Relaxed structures from a DFT study of a free-standing (001) film of 6 cation layers cut from tetragonal (P42/nmc) ZrO2; indexed on a 3.6 × 3.6 × 5.2 Å cell, with 1 × (O replaced by NH) on each face per 26 Å² cell

They can include metastable forms, forms that only their symmetry keeps from distorting, and reference structures, such as a clean host or a free molecule. Many lattices were held, and may come from another functional. Learned potentials proposed many of the starting structures, and made any amorphous part.

A film (2 H, 2 N, 22 O and 12 Zr atoms), relaxed in r2SCAN+rVV10:
38
Lattice="5.0837 0 0 0 5.0837 0 0 0 31.3" pbc="T T F"
H 1.239 1.307 6.996
N 1.239 1.307 8.017
O 3.781 3.848 8.142
Zr 2.531 0.014 9.107
Zr 5.031 2.599 9.108
O 3.781 1.306 10.054
O 1.239 3.849 10.056
O 1.238 1.307 10.706
O 3.78 3.848 10.769
Zr 5.056 0.048 11.723
Zr 2.497 2.575 11.724
O 3.774 1.308 12.726
O 1.232 3.85 12.731
O 1.232 1.309 13.318
O 3.773 3.849 13.347
Zr 2.502 0.036 14.343
Zr 5.044 2.58 14.343
O 3.771 1.309 15.353
O 1.23 3.851 15.365
O 1.229 1.309 15.936
O 3.771 3.851 15.947
Zr 5.044 0.038 16.958
Zr 2.501 2.578 16.957
O 3.77 1.306 17.954
O 1.228 3.847 17.982
O 1.228 1.304 18.569
O 3.77 3.846 18.574
Zr 2.49 0.026 19.577
Zr 5.048 2.583 19.576
O 3.775 1.299 20.531
O 1.232 3.841 20.594
O 1.234 1.298 21.244
O 3.775 3.841 21.246
Zr 5.024 0.05 22.193
Zr 2.524 2.549 22.193
O 3.775 1.299 23.158
N 1.232 3.841 23.283
H 1.231 3.841 24.304
